Relaxed structures: Fm-3m GeTe(100) on R3m Sb2TeSe2(0001)

5 cells of GeTe(100) on 6 of Sb2TeSe2(0001), with [011] along [1-210]; the film is strained by +1.7% and −2.1% in the plane and +0.2% along its normal. The learned potential PET-MAD placed the film on the substrate, for up to three pairs of terminations. DFT then relaxed up to 6 Å on each side of the interface, with the rest of the substrate held and the rest of the film rigid, and the same atoms of each slab alone.

The interface (40 Ge, 36 Sb, 36 Se and 58 Te atoms), relaxed in r2SCAN+rVV10:
170
Lattice="4.1135 0 0 0 21.3742 0 0 0 64.8" pbc="T T F"
Se 0.005 2.375 6.847
Se 2.062 5.937 6.847
Se 0.005 9.499 6.847
Se 2.062 13.062 6.847
Se 0.005 16.624 6.847
Se 2.062 20.186 6.847
Sb 0.002 -0.001 8.342
Sb 2.059 3.562 8.342
Sb 0.002 7.124 8.342
Sb 2.059 10.687 8.342
Sb 0.002 14.249 8.342
Sb 2.059 17.811 8.342
Se 2.062 1.19 10.173
Se 0.006 4.752 10.173
Se 2.062 8.315 10.173
Se 0.006 11.877 10.173
Se 2.062 15.439 10.173
Se 0.006 19.002 10.173
Sb 0 2.375 12.021
Sb 2.057 5.937 12.021
Sb 0 9.5 12.021
Sb 2.057 13.062 12.021
Sb 0 16.624 12.021
Sb 2.057 20.187 12.021
Te 0 0 13.791
Te 2.057 3.562 13.791
Te 0 7.125 13.791
Te 2.057 10.687 13.791
Te 0 14.249 13.791
Te 2.057 17.812 13.791
Se 2.057 1.188 16.779
Se 0 4.75 16.779
Se 2.057 8.312 16.779
Se 0 11.875 16.779
Se 2.057 15.437 16.779
Se 0 18.999 16.779
Sb 0 2.375 18.286
Sb 2.057 5.937 18.286
Sb 0 9.5 18.286
Sb 2.057 13.062 18.286
Sb 0 16.624 18.286
Sb 2.057 20.187 18.286
Se 0 0 20.093
Se 2.057 3.562 20.093
Se 0 7.125 20.093
Se 2.057 10.687 20.093
Se 0 14.249 20.093
Se 2.057 17.812 20.093
Sb 2.057 1.188 21.94
Sb 0 4.75 21.94
Sb 2.057 8.312 21.94
Sb 0 11.875 21.94
Sb 2.057 15.437 21.94
Sb 0 18.999 21.94
Te 0 2.375 23.71
Te 2.057 5.937 23.71
Te 0 9.5 23.71
Te 2.057 13.062 23.71
Te 0 16.624 23.71
Te 2.057 20.187 23.71
Se 0 0 26.698
Se 2.057 3.562 26.698
Se 0 7.125 26.698
Se 2.057 10.687 26.698
Se 0 14.249 26.698
Se 2.057 17.812 26.698
Sb 2.057 1.188 28.205
Sb 0 4.75 28.205
Sb 2.057 8.312 28.205
Sb 0 11.875 28.205
Sb 2.057 15.437 28.205
Sb 0 18.999 28.205
Se 0.001 2.393 30.026
Se 2.055 13.049 30.05
Se 0.001 16.628 29.997
Se 2.054 20.195 30.019
Se 2.055 5.941 30.086
Se 0 9.505 30.069
Sb 2.056 17.81 31.797
Sb 4.112 0 31.868
Sb 2.055 3.554 31.857
Sb 4.113 7.126 31.942
Sb 2.055 10.709 31.884
Sb 4.112 14.269 31.888
Te 0.002 18.989 33.573
Te 2.052 1.158 33.663
Te 0.001 4.717 33.658
Te 2.053 8.336 33.728
Te 0.001 11.938 33.661
Te 2.053 15.477 33.651
Te 4.05 1.975 37.053
Te 4.047 6.268 37.094
Te 4.047 10.469 37.085
Te 4.05 14.767 37.054
Ge 1.993 0.083 37.202
Ge 1.99 4.367 37.212
Ge 1.991 8.586 37.242
Ge 1.992 12.874 37.2
Ge 1.99 17.166 37.236
Te 4.046 19.062 37.157
Ge 4.049 2.133 39.873
Ge 4.048 6.41 39.911
Ge 4.048 10.658 39.891
Ge 4.049 14.937 39.88
Ge 4.047 19.233 39.934
Te 1.991 4.096 39.98
Te 1.991 8.364 40.029
Te 1.991 12.627 39.971
Te 1.991 16.903 39.999
Te 1.991 21.199 39.988
Te 4.046 1.964 43.029
Ge 1.99 4.101 43.029
Te 4.046 6.239 43.029
Ge 1.99 8.376 43.029
Te 4.046 10.514 43.029
Ge 1.99 12.651 43.029
Te 4.046 14.789 43.029
Ge 1.99 16.926 43.029
Te 4.046 19.064 43.029
Ge 1.99 21.201 43.029
Ge 4.046 1.964 46.007
Te 1.99 4.101 46.007
Ge 4.046 6.239 46.007
Te 1.99 8.376 46.007
Ge 4.046 10.514 46.007
Te 1.99 12.651 46.007
Ge 4.046 14.789 46.007
Te 1.99 16.926 46.007
Ge 4.046 19.064 46.007
Te 1.99 21.201 46.007
Te 4.046 1.964 48.985
Ge 1.99 4.101 48.985
Te 4.046 6.239 48.985
Ge 1.99 8.376 48.985
Te 4.046 10.514 48.985
Ge 1.99 12.651 48.985
Te 4.046 14.789 48.985
Ge 1.99 16.926 48.985
Te 4.046 19.064 48.985
Ge 1.99 21.201 48.985
Ge 4.046 1.964 51.963
Te 1.99 4.101 51.963
Ge 4.046 6.239 51.963
Te 1.99 8.376 51.963
Ge 4.046 10.514 51.963
Te 1.99 12.651 51.963
Ge 4.046 14.789 51.963
Te 1.99 16.926 51.963
Ge 4.046 19.064 51.963
Te 1.99 21.201 51.963
Te 4.048 1.855 54.981
Te 4.048 6.13 54.981
Te 4.048 10.405 54.981
Te 4.048 14.679 54.981
Te 4.048 18.954 54.981
Ge 1.988 4.202 55.089
Ge 1.988 8.477 55.089
Ge 1.988 12.752 55.089
Ge 1.988 17.027 55.089
Ge 1.988 21.302 55.089
Ge 4.044 2.131 57.768
Ge 4.044 6.406 57.768
Ge 4.044 10.681 57.768
Ge 4.044 14.956 57.768
Ge 4.044 19.23 57.768
Te 1.987 3.963 57.936
Te 1.987 8.237 57.936
Te 1.987 12.512 57.936
Te 1.987 16.787 57.936
Te 1.987 21.062 57.936

The strained slab of Fm-3m GeTe(100) alone (40 Ge and 40 Te atoms), relaxed in r2SCAN+rVV10:
80
Lattice="4.1135 0 0 0 21.3742 0 0 0 34.56" pbc="T T F"
Te 4.045 1.976 6.836
Te 4.045 6.252 6.836
Te 4.045 10.527 6.837
Te 4.045 14.802 6.836
Te 4.045 19.076 6.835
Ge 1.989 0.088 7.048
Ge 1.988 4.364 7.049
Ge 1.988 8.64 7.049
Ge 1.988 12.915 7.049
Ge 1.988 17.19 7.048
Ge 4.046 2.155 9.662
Ge 4.046 6.43 9.662
Ge 4.046 10.704 9.662
Ge 4.046 14.979 9.662
Ge 4.046 19.254 9.662
Te 1.99 4.12 9.796
Te 1.99 8.395 9.796
Te 1.99 12.669 9.796
Te 1.99 16.944 9.795
Te 1.99 21.22 9.796
Te 4.046 2.033 12.818
Ge 1.989 4.17 12.818
Te 4.046 6.308 12.818
Ge 1.989 8.445 12.818
Te 4.046 10.583 12.818
Ge 1.989 12.72 12.818
Te 4.046 14.857 12.818
Ge 1.989 16.995 12.818
Te 4.046 19.132 12.818
Ge 1.989 21.27 12.818
Ge 4.046 2.033 15.796
Te 1.989 4.17 15.796
Ge 4.046 6.308 15.796
Te 1.989 8.445 15.796
Ge 4.046 10.583 15.796
Te 1.989 12.72 15.796
Ge 4.046 14.857 15.796
Te 1.989 16.995 15.796
Ge 4.046 19.132 15.796
Te 1.989 21.27 15.796
Te 4.046 2.033 18.775
Ge 1.989 4.17 18.775
Te 4.046 6.308 18.775
Ge 1.989 8.445 18.775
Te 4.046 10.583 18.775
Ge 1.989 12.72 18.775
Te 4.046 14.857 18.775
Ge 1.989 16.995 18.775
Te 4.046 19.132 18.775
Ge 1.989 21.27 18.775
Ge 4.046 2.033 21.753
Te 1.989 4.17 21.753
Ge 4.046 6.308 21.753
Te 1.989 8.445 21.753
Ge 4.046 10.583 21.753
Te 1.989 12.72 21.753
Ge 4.046 14.857 21.753
Te 1.989 16.995 21.753
Ge 4.046 19.132 21.753
Te 1.989 21.27 21.753
Te 4.047 1.924 24.77
Te 4.047 6.199 24.77
Te 4.047 10.473 24.77
Te 4.047 14.748 24.77
Te 4.047 19.023 24.77
Ge 1.987 4.271 24.878
Ge 1.987 8.546 24.878
Ge 1.987 12.821 24.878
Ge 1.987 17.096 24.878
Ge 1.987 21.37 24.878
Ge 4.044 2.2 27.557
Ge 4.044 6.475 27.557
Ge 4.044 10.749 27.557
Ge 4.044 15.024 27.557
Ge 4.044 19.299 27.557
Te 1.986 4.031 27.726
Te 1.986 8.306 27.726
Te 1.986 12.581 27.726
Te 1.986 16.856 27.726
Te 1.986 21.131 27.726
